Relaxed point defects in MgMo3Se4 (P1)

Each is one defect in a periodic cell, named by the atoms that it adds and removes. Nearby atoms may have rearranged, and its site needn't be the most stable one. Unless it was free, the lattice is the bulk crystal's, which may come from another functional.

One Se vacancy (Mg8Mo24Se31), relaxed in r2SCAN:
63
Lattice="5.813 6.3957 6.5537 -6.3896 7.3597 -6.8193 -14.6158 13.4733 -0.0373" pbc="T T T"
Se -8.678 9.708 -5.96
Se -15.988 16.408 -5.96
Se -17.002 19.84 -4.959
Se -9.724 13.11 -4.94
Mo -10.338 15.597 -4.119
Mo -17.636 22.35 -4.145
Mo -8.75 11.02 -3.713
Mo -16.026 17.748 -3.724
Mo -5.258 9.975 -3.311
Mo -12.568 16.691 -3.317
Mo -3.668 5.399 -2.864
Mo -10.99 12.141 -2.865
Se -8.109 15.746 -2.703
Se -15.418 22.472 -2.735
Se -7.832 8.839 -2.606
Se -15.122 15.586 -2.553
Se -4.356 7.919 -2.097
Se -11.666 14.64 -2.09
Mo -3.074 10.123 -1.834
Mo -10.379 16.846 -1.843
Mo -2.782 3.214 -1.663
Mo -10.107 9.942 -1.691
Se -1.782 12.4 -1.548
Se -9.126 19.156 -1.501
Se -1.499 5.495 -1.381
Se -8.804 12.197 -1.397
Se -5.284 11.284 -1.065
Se -12.567 18.078 -1.008
Mg -15.027 23.793 -0.387
Mg -7.354 9.974 -0.21
Mg -14.723 16.882 -0.162
Mg -7.751 17.165 -0.238
Mg -11.108 20.099 0.099
Se -2.534 9.223 0.707
Se -9.868 15.975 0.686
Mg -8.446 13.495 0.932
Mg -1.411 13.646 0.862
Mg -1.173 6.796 1.003
Se -13.59 21.686 1.024
Se -13.363 14.879 1.137
Se -6.368 15.018 1.065
Se -6.097 8.108 1.26
Mo -12.397 23.994 1.333
Mo -5.138 17.285 1.366
Mo -4.828 10.381 1.467
Mo -12.082 17.201 1.497
Se -3.611 12.632 1.7
Se -0.049 11.644 2.21
Se -7.395 18.4 2.238
Se 0.237 4.819 2.322
Se -7.085 11.509 2.29
Mo -4.248 15.102 2.572
Mo -11.501 21.822 2.599
Mo -9.943 17.319 2.917
Mo -2.645 10.552 2.964
Mo 0.856 9.439 3.404
Mo -6.492 16.224 3.395
Mo 2.453 4.95 3.761
Mo -4.881 11.657 3.761
Se 1.77 7.394 4.613
Se -5.604 14.118 4.594
Se 0.816 10.785 5.63
Se -6.484 17.541 5.647
